Relaxed structures from a DFT study of SiMe3(OMe) adsorbed on bare TiN(100)

They can include metastable forms and reference structures, such as a clean host or a free molecule. Learned potentials proposed many of the starting structures, and made any amorphous part.

A slab (C4H12N52OSiTi52), relaxed in r2SCAN+rVV10 with the first 52 atoms held:
122
Lattice="10.77 0 0 0 10.77 0 0 0 27" pbc="T T F"
N 0 0 5
Ti 2.071 0.414 5
N 4.142 0.828 5
Ti 6.213 1.243 5
N 8.285 1.657 5
Ti 10.356 2.071 5
N 1.657 2.485 5
Ti 3.728 2.9 5
N 5.799 3.314 5
Ti 7.87 3.728 5
N 9.941 4.142 5
Ti 1.243 4.557 5
N 3.314 4.971 5
Ti 5.385 5.385 5
N 7.456 5.799 5
Ti 9.527 6.213 5
N 0.828 6.628 5
Ti 2.9 7.042 5
N 4.971 7.456 5
Ti 7.042 7.87 5
N 9.113 8.285 5
Ti 0.414 8.699 5
N 2.485 9.113 5
Ti 4.557 9.527 5
N 6.628 9.941 5
Ti 8.699 10.356 5
Ti 0 0 7.112
N 2.071 0.414 7.112
Ti 4.142 0.828 7.112
N 6.213 1.243 7.112
Ti 8.285 1.657 7.112
N 10.356 2.071 7.112
Ti 1.657 2.485 7.112
N 3.728 2.9 7.112
Ti 5.799 3.314 7.112
N 7.87 3.728 7.112
Ti 9.941 4.142 7.112
N 1.243 4.557 7.112
Ti 3.314 4.971 7.112
N 5.385 5.385 7.112
Ti 7.456 5.799 7.112
N 9.527 6.213 7.112
Ti 0.828 6.628 7.112
N 2.9 7.042 7.112
Ti 4.971 7.456 7.112
N 7.042 7.87 7.112
Ti 9.113 8.285 7.112
N 0.414 8.699 7.112
Ti 2.485 9.113 7.112
N 4.557 9.527 7.112
Ti 6.628 9.941 7.112
N 8.699 10.356 7.112
Ti 2.072 0.414 9.22
N 4.143 0.828 9.238
Ti 6.215 1.236 9.226
N 8.285 1.654 9.234
Ti 10.356 2.067 9.219
N 1.657 2.485 9.238
Ti 3.728 2.9 9.22
N 5.8 3.313 9.238
Ti 7.87 3.73 9.217
N 9.94 4.145 9.237
Ti 1.242 4.556 9.221
N 3.314 4.971 9.237
Ti 5.384 5.387 9.218
N 7.456 5.802 9.241
Ti 9.525 6.228 9.228
N 0.827 6.629 9.232
Ti 2.896 7.042 9.219
N 4.973 7.457 9.238
Ti 7.054 7.879 9.234
Ti 0.399 8.697 9.228
N 2.484 9.113 9.239
Ti 4.566 9.529 9.223
N 6.629 9.941 9.234
Ti 8.696 10.34 9.238
N -0.001 10.768 9.238
N 9.113 8.284 9.253
Ti 0.005 0.003 11.228
Ti 4.139 0.83 11.228
Ti 8.286 1.665 11.218
Ti 1.655 2.487 11.229
Ti 5.8 3.315 11.228
Ti 9.94 4.138 11.223
Ti 3.314 4.97 11.228
Ti 7.452 5.797 11.229
Ti 0.835 6.627 11.22
Ti 4.965 7.452 11.224
Ti 2.491 9.115 11.224
Ti 6.623 9.941 11.244
Ti 9.115 8.285 11.317
N 2.073 0.416 11.386
N 6.212 1.25 11.381
N 10.356 2.073 11.384
N 3.727 2.9 11.384
N 7.87 3.728 11.385
N 1.242 4.556 11.387
N 5.382 5.383 11.384
N 9.527 6.203 11.366
N 2.899 7.042 11.387
N 7.033 7.862 11.375
N 0.426 8.702 11.368
N 4.553 9.527 11.383
N 8.701 10.365 11.38
H 6.91 0.018 13.533
H 10.347 6.51 13.636
H 6.517 9.036 13.615
O 9.249 8.238 13.687
H 9.803 0.71 13.76
H 0.528 7.985 13.981
C 10.356 7.462 14.17
C 6.949 9.887 14.157
C 9.862 0.128 14.684
Si 8.677 9.46 14.703
H 0.124 10.555 14.801
H 6.297 10.076 15.013
H 10.253 7.261 15.237
H 9.655 0.813 15.512
C 8.583 8.781 16.444
H 8.047 7.829 16.477
H 9.56 8.639 16.91
H 8.03 9.489 17.065

A slab (C4H12N52OSiTi52), relaxed in r2SCAN+rVV10 with the first 52 atoms held:
122
Lattice="10.77 0 0 0 10.77 0 0 0 27" pbc="T T F"
N 0 0 5
Ti 2.071 0.414 5
N 4.142 0.828 5
Ti 6.213 1.243 5
N 8.285 1.657 5
Ti 10.356 2.071 5
N 1.657 2.485 5
Ti 3.728 2.9 5
N 5.799 3.314 5
Ti 7.87 3.728 5
N 9.941 4.142 5
Ti 1.243 4.557 5
N 3.314 4.971 5
Ti 5.385 5.385 5
N 7.456 5.799 5
Ti 9.527 6.213 5
N 0.828 6.628 5
Ti 2.9 7.042 5
N 4.971 7.456 5
Ti 7.042 7.87 5
N 9.113 8.285 5
Ti 0.414 8.699 5
N 2.485 9.113 5
Ti 4.557 9.527 5
N 6.628 9.941 5
Ti 8.699 10.356 5
Ti 0 0 7.112
N 2.071 0.414 7.112
Ti 4.142 0.828 7.112
N 6.213 1.243 7.112
Ti 8.285 1.657 7.112
N 10.356 2.071 7.112
Ti 1.657 2.485 7.112
N 3.728 2.9 7.112
Ti 5.799 3.314 7.112
N 7.87 3.728 7.112
Ti 9.941 4.142 7.112
N 1.243 4.557 7.112
Ti 3.314 4.971 7.112
N 5.385 5.385 7.112
Ti 7.456 5.799 7.112
N 9.527 6.213 7.112
Ti 0.828 6.628 7.112
N 2.9 7.042 7.112
Ti 4.971 7.456 7.112
N 7.042 7.87 7.112
Ti 9.113 8.285 7.112
N 0.414 8.699 7.112
Ti 2.485 9.113 7.112
N 4.557 9.527 7.112
Ti 6.628 9.941 7.112
N 8.699 10.356 7.112
Ti 2.055 0.417 9.238
N 4.139 0.828 9.234
Ti 6.215 1.244 9.217
N 8.287 1.657 9.241
Ti 10.364 2.059 9.234
N 1.656 2.484 9.234
Ti 3.721 2.898 9.226
N 5.798 3.313 9.238
Ti 7.872 3.729 9.218
N 9.943 4.14 9.238
Ti 1.244 4.548 9.223
N 3.313 4.97 9.238
Ti 5.385 5.385 9.22
N 7.457 5.8 9.237
Ti 9.528 6.217 9.219
N 0.828 6.629 9.239
Ti 2.899 7.041 9.22
N 4.97 7.457 9.238
Ti 7.042 7.871 9.221
N 9.114 8.286 9.232
Ti 0.412 8.714 9.228
N 2.483 9.114 9.238
Ti 4.553 9.527 9.219
N 6.63 9.943 9.237
Ti 8.713 10.358 9.228
N 0 0.001 9.253
Ti 4.15 0.827 11.218
Ti 8.282 1.661 11.229
Ti 1.656 2.49 11.244
Ti 5.8 3.313 11.228
Ti 9.937 4.149 11.224
Ti 3.315 4.974 11.228
Ti 7.455 5.799 11.228
Ti 0.83 6.623 11.224
Ti 4.972 7.458 11.229
Ti 9.113 8.278 11.22
Ti 2.488 9.108 11.228
Ti 6.624 9.943 11.223
Ti 0.001 10.768 11.317
N 2.08 0.412 11.38
N 6.214 1.243 11.385
N 10.347 2.08 11.375
N 3.735 2.901 11.381
N 7.869 3.731 11.384
N 1.243 4.561 11.383
N 5.386 5.386 11.384
N 9.527 6.214 11.387
N 2.902 7.04 11.386
N 7.041 7.871 11.387
N 0.417 8.687 11.369
N 4.558 9.527 11.384
N 8.688 10.356 11.366
H 2.502 2.209 13.535
H 0.751 2.602 13.619
H 8.995 9.541 13.63
O 10.723 10.638 13.689
H 3.191 10.081 13.753
H 10.466 8.591 13.998
C 1.602 2.169 14.159
C 9.942 9.535 14.173
Si 1.176 0.44 14.704
C 2.615 10.027 14.682
H 2.277 8.994 14.809
H 1.792 2.819 15.018
H 9.731 9.649 15.238
H 3.305 10.243 15.503
C 0.5 0.529 16.446
H 10.322 1.072 16.484
H 0.354 10.322 16.909
H 1.214 1.076 17.067

A slab (C4H12N52OSiTi52), relaxed in r2SCAN+rVV10 with the first 52 atoms held:
122
Lattice="10.77 0 0 0 10.77 0 0 0 27" pbc="T T F"
N 0 0 5
Ti 2.071 0.414 5
N 4.142 0.828 5
Ti 6.213 1.243 5
N 8.285 1.657 5
Ti 10.356 2.071 5
N 1.657 2.485 5
Ti 3.728 2.9 5
N 5.799 3.314 5
Ti 7.87 3.728 5
N 9.941 4.142 5
Ti 1.243 4.557 5
N 3.314 4.971 5
Ti 5.385 5.385 5
N 7.456 5.799 5
Ti 9.527 6.213 5
N 0.828 6.628 5
Ti 2.9 7.042 5
N 4.971 7.456 5
Ti 7.042 7.87 5
N 9.113 8.285 5
Ti 0.414 8.699 5
N 2.485 9.113 5
Ti 4.557 9.527 5
N 6.628 9.941 5
Ti 8.699 10.356 5
Ti 0 0 7.112
N 2.071 0.414 7.112
Ti 4.142 0.828 7.112
N 6.213 1.243 7.112
Ti 8.285 1.657 7.112
N 10.356 2.071 7.112
Ti 1.657 2.485 7.112
N 3.728 2.9 7.112
Ti 5.799 3.314 7.112
N 7.87 3.728 7.112
Ti 9.941 4.142 7.112
N 1.243 4.557 7.112
Ti 3.314 4.971 7.112
N 5.385 5.385 7.112
Ti 7.456 5.799 7.112
N 9.527 6.213 7.112
Ti 0.828 6.628 7.112
N 2.9 7.042 7.112
Ti 4.971 7.456 7.112
N 7.042 7.87 7.112
Ti 9.113 8.285 7.112
N 0.414 8.699 7.112
Ti 2.485 9.113 7.112
N 4.557 9.527 7.112
Ti 6.628 9.941 7.112
N 8.699 10.356 7.112
Ti 2.071 0.413 9.221
N 4.143 0.828 9.238
Ti 6.214 1.244 9.22
N 8.284 1.656 9.239
Ti 10.355 2.068 9.219
N 1.656 2.485 9.237
Ti 3.728 2.9 9.22
N 5.8 3.314 9.238
Ti 7.869 3.737 9.223
N 9.94 4.144 9.238
Ti 1.241 4.555 9.218
N 3.314 4.971 9.238
Ti 5.391 5.386 9.226
N 7.457 5.801 9.234
Ti 9.519 6.226 9.234
N 0.825 6.627 9.241
Ti 2.897 7.041 9.217
N 4.974 7.457 9.234
Ti 7.058 7.868 9.238
Ti 0.399 8.697 9.229
N 2.483 9.112 9.237
Ti 4.56 9.528 9.219
N 6.63 9.941 9.238
Ti 8.701 10.341 9.228
N -0.001 10.769 9.232
N 9.113 8.284 9.253
Ti 0 0.006 11.22
Ti 4.141 0.827 11.229
Ti 8.283 1.662 11.224
Ti 1.658 2.486 11.228
Ti 5.798 3.31 11.228
Ti 9.946 4.136 11.224
Ti 3.312 4.971 11.228
Ti 7.456 5.794 11.244
Ti 0.831 6.624 11.229
Ti 4.963 7.457 11.218
Ti 2.489 9.111 11.223
Ti 6.625 9.946 11.228
Ti 9.112 8.287 11.318
N 2.072 0.413 11.387
N 6.211 1.244 11.386
N 10.356 2.071 11.387
N 3.727 2.899 11.384
N 7.87 3.724 11.383
N 1.244 4.554 11.384
N 5.378 5.384 11.381
N 9.536 6.205 11.375
N 2.899 7.041 11.385
N 7.033 7.873 11.38
N 0.425 8.698 11.366
N 4.555 9.527 11.384
N 8.695 10.367 11.369
H 6.61 6.078 13.533
H 8.361 5.682 13.616
H 0.113 9.518 13.632
O 9.157 8.418 13.688
H 5.92 8.97 13.759
H 9.41 10.466 13.993
C 7.511 6.115 14.157
C 9.935 9.523 14.173
Si 7.937 7.842 14.705
C 6.495 9.023 14.688
H 6.831 10.056 14.819
H 7.32 5.463 15.014
H 10.143 9.413 15.238
H 5.806 8.802 15.508
C 8.616 7.75 16.445
H 9.565 7.211 16.482
H 8.759 8.726 16.912
H 7.904 7.199 17.066

A slab (C4H12N52OSiTi52), relaxed in r2SCAN+rVV10 with the first 52 atoms held:
122
Lattice="10.77 0 0 0 10.77 0 0 0 27" pbc="T T F"
N 0 0 5
Ti 2.071 0.414 5
N 4.142 0.828 5
Ti 6.213 1.243 5
N 8.285 1.657 5
Ti 10.356 2.071 5
N 1.657 2.485 5
Ti 3.728 2.9 5
N 5.799 3.314 5
Ti 7.87 3.728 5
N 9.941 4.142 5
Ti 1.243 4.557 5
N 3.314 4.971 5
Ti 5.385 5.385 5
N 7.456 5.799 5
Ti 9.527 6.213 5
N 0.828 6.628 5
Ti 2.9 7.042 5
N 4.971 7.456 5
Ti 7.042 7.87 5
N 9.113 8.285 5
Ti 0.414 8.699 5
N 2.485 9.113 5
Ti 4.557 9.527 5
N 6.628 9.941 5
Ti 8.699 10.356 5
Ti 0 0 7.112
N 2.071 0.414 7.112
Ti 4.142 0.828 7.112
N 6.213 1.243 7.112
Ti 8.285 1.657 7.112
N 10.356 2.071 7.112
Ti 1.657 2.485 7.112
N 3.728 2.9 7.112
Ti 5.799 3.314 7.112
N 7.87 3.728 7.112
Ti 9.941 4.142 7.112
N 1.243 4.557 7.112
Ti 3.314 4.971 7.112
N 5.385 5.385 7.112
Ti 7.456 5.799 7.112
N 9.527 6.213 7.112
Ti 0.828 6.628 7.112
N 2.9 7.042 7.112
Ti 4.971 7.456 7.112
N 7.042 7.87 7.112
Ti 9.113 8.285 7.112
N 0.414 8.699 7.112
Ti 2.485 9.113 7.112
N 4.557 9.527 7.112
Ti 6.628 9.941 7.112
N 8.699 10.356 7.112
Ti 2.072 0.414 9.22
N 4.143 0.828 9.238
Ti 6.215 1.236 9.226
N 8.285 1.654 9.234
Ti 10.356 2.067 9.219
N 1.657 2.485 9.238
Ti 3.728 2.9 9.22
N 5.8 3.313 9.238
Ti 7.87 3.73 9.217
N 9.94 4.145 9.237
Ti 1.242 4.557 9.221
N 3.314 4.971 9.237
Ti 5.384 5.387 9.218
N 7.456 5.802 9.241
Ti 9.525 6.228 9.228
N 0.827 6.629 9.232
Ti 2.896 7.042 9.219
N 4.973 7.457 9.238
Ti 7.055 7.879 9.234
Ti 0.399 8.697 9.228
N 2.484 9.113 9.239
Ti 4.566 9.529 9.223
N 6.629 9.941 9.234
Ti 8.696 10.34 9.238
N -0.001 10.768 9.238
N 9.113 8.284 9.253
Ti 0.005 0.003 11.228
Ti 4.139 0.83 11.228
Ti 8.286 1.665 11.218
Ti 1.655 2.487 11.229
Ti 5.8 3.315 11.228
Ti 9.94 4.139 11.223
Ti 3.314 4.97 11.228
Ti 7.452 5.797 11.23
Ti 0.835 6.627 11.22
Ti 4.965 7.452 11.224
Ti 2.491 9.115 11.224
Ti 6.623 9.941 11.244
Ti 9.116 8.286 11.317
N 2.073 0.416 11.386
N 6.212 1.25 11.381
N 10.356 2.073 11.384
N 3.727 2.9 11.384
N 7.87 3.728 11.385
N 1.242 4.556 11.387
N 5.382 5.383 11.384
N 9.527 6.203 11.367
N 2.899 7.042 11.387
N 7.033 7.862 11.376
N 0.426 8.702 11.369
N 4.553 9.527 11.383
N 8.701 10.365 11.38
H 6.909 0.021 13.533
H 10.35 6.516 13.632
H 6.517 9.039 13.616
O 9.25 8.242 13.688
H 9.811 0.708 13.754
H 0.528 7.989 13.992
C 10.355 7.465 14.172
C 6.949 9.89 14.157
C 9.86 0.135 14.685
Si 8.677 9.465 14.704
H 0.122 10.568 14.82
H 6.297 10.08 15.014
H 10.246 7.258 15.238
H 9.637 0.827 15.502
C 8.585 8.787 16.444
H 8.046 7.837 16.48
H 9.561 8.644 16.911
H 8.033 9.498 17.065

A slab (C4H12N52OSiTi52), relaxed in r2SCAN+rVV10 with the first 52 atoms held:
122
Lattice="10.77 0 0 0 10.77 0 0 0 27" pbc="T T F"
N 0 0 5
Ti 2.071 0.414 5
N 4.142 0.828 5
Ti 6.213 1.243 5
N 8.285 1.657 5
Ti 10.356 2.071 5
N 1.657 2.485 5
Ti 3.728 2.9 5
N 5.799 3.314 5
Ti 7.87 3.728 5
N 9.941 4.142 5
Ti 1.243 4.557 5
N 3.314 4.971 5
Ti 5.385 5.385 5
N 7.456 5.799 5
Ti 9.527 6.213 5
N 0.828 6.628 5
Ti 2.9 7.042 5
N 4.971 7.456 5
Ti 7.042 7.87 5
N 9.113 8.285 5
Ti 0.414 8.699 5
N 2.485 9.113 5
Ti 4.557 9.527 5
N 6.628 9.941 5
Ti 8.699 10.356 5
Ti 0 0 7.112
N 2.071 0.414 7.112
Ti 4.142 0.828 7.112
N 6.213 1.243 7.112
Ti 8.285 1.657 7.112
N 10.356 2.071 7.112
Ti 1.657 2.485 7.112
N 3.728 2.9 7.112
Ti 5.799 3.314 7.112
N 7.87 3.728 7.112
Ti 9.941 4.142 7.112
N 1.243 4.557 7.112
Ti 3.314 4.971 7.112
N 5.385 5.385 7.112
Ti 7.456 5.799 7.112
N 9.527 6.213 7.112
Ti 0.828 6.628 7.112
N 2.9 7.042 7.112
Ti 4.971 7.456 7.112
N 7.042 7.87 7.112
Ti 9.113 8.285 7.112
N 0.414 8.699 7.112
Ti 2.485 9.113 7.112
N 4.557 9.527 7.112
Ti 6.628 9.941 7.112
N 8.699 10.356 7.112
N -0.001 -0.001 9.237
Ti 2.073 0.414 9.221
N 4.143 0.828 9.239
Ti 6.215 1.237 9.227
N 8.285 1.655 9.237
Ti 10.356 2.07 9.22
N 1.657 2.485 9.239
Ti 3.729 2.9 9.22
N 5.8 3.313 9.239
Ti 7.87 3.728 9.219
N 9.941 4.143 9.239
Ti 1.243 4.557 9.221
N 3.314 4.971 9.238
Ti 5.384 5.386 9.219
N 7.456 5.8 9.239
Ti 9.526 6.219 9.224
N 0.828 6.628 9.239
Ti 2.898 7.042 9.22
N 4.972 7.457 9.239
Ti 7.047 7.877 9.233
N 9.112 8.284 9.238
Ti 0.407 8.698 9.226
N 2.485 9.113 9.24
Ti 4.563 9.528 9.224
N 6.628 9.941 9.238
Ti 8.694 10.349 9.232
Ti 0.003 0.005 11.226
Ti 4.14 0.829 11.23
Ti 8.289 1.661 11.226
Ti 1.657 2.487 11.229
Ti 5.799 3.314 11.229
Ti 9.942 4.144 11.229
Ti 3.314 4.97 11.229
Ti 7.454 5.795 11.228
Ti 0.831 6.627 11.23
Ti 4.968 7.453 11.227
Ti 9.115 8.28 11.25
Ti 2.486 9.113 11.229
Ti 6.623 9.942 11.249
N 2.072 0.416 11.384
N 6.213 1.248 11.378
N 10.358 2.073 11.381
N 3.728 2.9 11.383
N 7.871 3.728 11.384
N 1.243 4.556 11.383
N 5.384 5.383 11.383
N 9.529 6.209 11.378
N 2.899 7.041 11.383
N 7.038 7.864 11.384
N 0.42 8.7 11.378
N 4.552 9.526 11.378
N 8.702 10.361 11.377
H 9.774 8.851 13.56
H 6.906 10.759 13.564
H 8.545 7.581 13.816
H 6.206 9.136 13.824
H 10.309 0.39 14.035
H 8.829 1.376 14.04
C 9.183 8.317 14.316
C 6.643 10.009 14.321
C 9.603 0.931 14.683
H 9.9 7.767 14.93
H 5.863 10.46 14.939
H 10.145 1.743 15.171
Si 8.153 9.52 15.312
O 9.049 0.095 15.67
H 7.074 7.886 16.81
C 7.671 8.79 16.948
H 8.554 8.523 17.532
H 7.081 9.497 17.533

A slab (C4H12N52OSiTi52), relaxed in rev-vdW-DF2 with the first 52 atoms held:
122
Lattice="10.7851 0 0 0 10.7851 0 0 0 27.0378" pbc="T T F"
N 0 0 5.007
Ti 2.074 0.415 5.007
N 4.148 0.829 5.007
Ti 6.222 1.245 5.007
N 8.297 1.659 5.007
Ti 10.37 2.074 5.007
N 1.659 2.489 5.007
Ti 3.733 2.904 5.007
N 5.807 3.319 5.007
Ti 7.881 3.733 5.007
N 9.955 4.148 5.007
Ti 1.245 4.563 5.007
N 3.319 4.978 5.007
Ti 5.393 5.393 5.007
N 7.466 5.807 5.007
Ti 9.54 6.222 5.007
N 0.829 6.637 5.007
Ti 2.904 7.052 5.007
N 4.978 7.466 5.007
Ti 7.052 7.881 5.007
N 9.126 8.297 5.007
Ti 0.415 8.711 5.007
N 2.489 9.126 5.007
Ti 4.563 9.54 5.007
N 6.637 9.955 5.007
Ti 8.711 10.37 5.007
Ti 0 0 7.122
N 2.074 0.415 7.122
Ti 4.148 0.829 7.122
N 6.222 1.245 7.122
Ti 8.297 1.659 7.122
N 10.37 2.074 7.122
Ti 1.659 2.489 7.122
N 3.733 2.904 7.122
Ti 5.807 3.319 7.122
N 7.881 3.733 7.122
Ti 9.955 4.148 7.122
N 1.245 4.563 7.122
Ti 3.319 4.978 7.122
N 5.393 5.393 7.122
Ti 7.466 5.807 7.122
N 9.54 6.222 7.122
Ti 0.829 6.637 7.122
N 2.904 7.052 7.122
Ti 4.978 7.466 7.122
N 7.052 7.881 7.122
Ti 9.126 8.297 7.122
N 0.415 8.711 7.122
Ti 2.489 9.126 7.122
N 4.563 9.54 7.122
Ti 6.637 9.955 7.122
N 8.711 10.37 7.122
Ti 2.075 0.414 9.229
Ti 6.223 1.239 9.235
N 8.297 1.656 9.248
Ti 10.371 2.071 9.228
Ti 3.734 2.904 9.229
Ti 7.881 3.735 9.226
Ti 1.244 4.563 9.23
Ti 5.392 5.394 9.228
Ti 9.538 6.237 9.238
N 0.828 6.638 9.245
Ti 2.901 7.052 9.228
Ti 7.065 7.889 9.243
Ti 0.4 8.709 9.238
Ti 4.571 9.542 9.232
N 6.638 9.955 9.245
Ti 8.709 10.355 9.247
N 4.148 0.829 9.251
N 1.659 2.489 9.251
N 5.808 3.318 9.252
N 9.954 4.151 9.251
N 3.318 4.978 9.251
N 7.466 5.81 9.255
N 4.98 7.467 9.251
N 9.125 8.296 9.266
N 2.487 9.126 9.252
N -0.001 10.783 9.251
Ti 0.005 0.004 11.241
Ti 4.144 0.831 11.243
Ti 8.298 1.666 11.234
Ti 1.658 2.49 11.244
Ti 5.808 3.32 11.243
Ti 9.954 4.144 11.239
Ti 3.319 4.977 11.243
Ti 7.463 5.805 11.245
Ti 0.836 6.636 11.234
Ti 4.972 7.462 11.239
Ti 2.493 9.127 11.239
Ti 9.127 8.298 11.33
Ti 6.631 9.955 11.253
N 2.076 0.417 11.4
N 6.221 1.25 11.396
N 10.371 2.075 11.4
N 3.732 2.904 11.398
N 7.881 3.733 11.399
N 1.244 4.562 11.4
N 5.39 5.391 11.398
N 9.541 6.212 11.383
N 2.903 7.051 11.4
N 7.043 7.874 11.39
N 0.426 8.714 11.385
N 4.559 9.54 11.396
N 8.713 10.38 11.396
H 6.903 10.774 13.549
H 10.374 6.523 13.67
O 9.25 8.248 13.732
H 6.457 9.023 13.679
H 9.823 0.661 13.874
H 0.529 8.018 14.029
C 10.37 7.479 14.213
C 6.913 9.883 14.201
C 9.803 0.115 14.831
Si 8.633 9.439 14.782
H 6.26 10.121 15.056
H 0.048 10.583 15.065
H 10.269 7.267 15.288
H 9.495 0.83 15.611
H 7.956 7.738 16.487
C 8.498 8.696 16.503
H 9.47 8.534 16.99
H 7.927 9.389 17.141

A slab (C4H12N52OSiTi52), relaxed in vdW-DF2 with the first 52 atoms held:
122
Lattice="11.0371 0 0 0 11.0371 0 0 0 27.6696" pbc="T T F"
N 0 0 5.124
Ti 2.122 0.424 5.124
N 4.245 0.849 5.124
Ti 6.367 1.274 5.124
N 8.491 1.698 5.124
Ti 10.613 2.122 5.124
N 1.698 2.547 5.124
Ti 3.821 2.972 5.124
N 5.943 3.396 5.124
Ti 8.065 3.821 5.124
N 10.188 4.245 5.124
Ti 1.274 4.67 5.124
N 3.396 5.094 5.124
Ti 5.519 5.519 5.124
N 7.641 5.943 5.124
Ti 9.763 6.367 5.124
N 0.849 6.792 5.124
Ti 2.972 7.217 5.124
N 5.094 7.641 5.124
Ti 7.217 8.065 5.124
N 9.339 8.491 5.124
Ti 0.424 8.915 5.124
N 2.547 9.339 5.124
Ti 4.67 9.763 5.124
N 6.792 10.188 5.124
Ti 8.915 10.613 5.124
Ti 0 0 7.288
N 2.122 0.424 7.288
Ti 4.245 0.849 7.288
N 6.367 1.274 7.288
Ti 8.491 1.698 7.288
N 10.613 2.122 7.288
Ti 1.698 2.547 7.288
N 3.821 2.972 7.288
Ti 5.943 3.396 7.288
N 8.065 3.821 7.288
Ti 10.188 4.245 7.288
N 1.274 4.67 7.288
Ti 3.396 5.094 7.288
N 5.519 5.519 7.288
Ti 7.641 5.943 7.288
N 9.763 6.367 7.288
Ti 0.849 6.792 7.288
N 2.972 7.217 7.288
Ti 5.094 7.641 7.288
N 7.217 8.065 7.288
Ti 9.339 8.491 7.288
N 0.424 8.915 7.288
Ti 2.547 9.339 7.288
N 4.67 9.763 7.288
Ti 6.792 10.188 7.288
N 8.915 10.613 7.288
Ti 2.124 0.424 9.446
Ti 10.613 2.119 9.445
Ti 3.821 2.972 9.447
Ti 8.065 3.824 9.444
Ti 1.273 4.668 9.447
Ti 5.518 5.52 9.446
Ti 2.968 7.217 9.444
Ti 4.677 9.764 9.448
N 4.245 0.848 9.478
Ti 6.368 1.269 9.452
N 8.491 1.695 9.476
N 1.697 2.547 9.478
N 5.944 3.396 9.479
N 10.187 4.247 9.479
N 3.396 5.095 9.477
N 7.641 5.945 9.483
Ti 9.76 6.386 9.462
N 0.848 6.792 9.47
N 5.096 7.642 9.479
Ti 7.234 8.073 9.465
N 9.338 8.49 9.494
Ti 0.405 8.912 9.46
N 2.545 9.339 9.48
N 6.793 10.187 9.469
Ti 8.913 10.593 9.469
N -0.001 11.035 9.479
Ti 0.007 0.006 11.511
Ti 4.239 0.851 11.512
Ti 8.492 1.704 11.505
Ti 1.696 2.55 11.514
Ti 5.944 3.395 11.514
Ti 10.186 4.241 11.509
Ti 3.399 5.092 11.513
Ti 7.636 5.94 11.517
Ti 0.859 6.788 11.5
Ti 5.089 7.636 11.51
Ti 2.552 9.34 11.51
Ti 6.782 10.188 11.514
N 9.765 6.357 11.643
N 7.206 8.061 11.65
Ti 9.337 8.494 11.608
N 0.436 8.917 11.646
N 2.124 0.426 11.654
N 6.366 1.278 11.651
N 10.613 2.123 11.655
N 3.82 2.972 11.652
N 8.065 3.82 11.654
N 1.274 4.669 11.654
N 5.516 5.516 11.653
N 2.971 7.216 11.655
N 4.666 9.764 11.65
N 8.915 10.623 11.654
H 7.069 10.845 13.939
H 10.574 6.706 14.05
O 9.446 8.439 14.156
H 6.539 9.17 14.271
H 9.977 0.577 14.385
H 0.483 8.178 14.421
C 10.589 7.639 14.611
C 7.062 10.038 14.68
C 9.934 0.048 15.342
Si 8.796 9.583 15.254
H 6.474 10.408 15.527
H 10.956 10.801 15.615
H 10.503 7.41 15.674
H 9.58 0.759 16.096
H 8.122 7.835 16.923
C 8.658 8.787 16.966
H 9.625 8.612 17.443
H 8.091 9.454 17.622
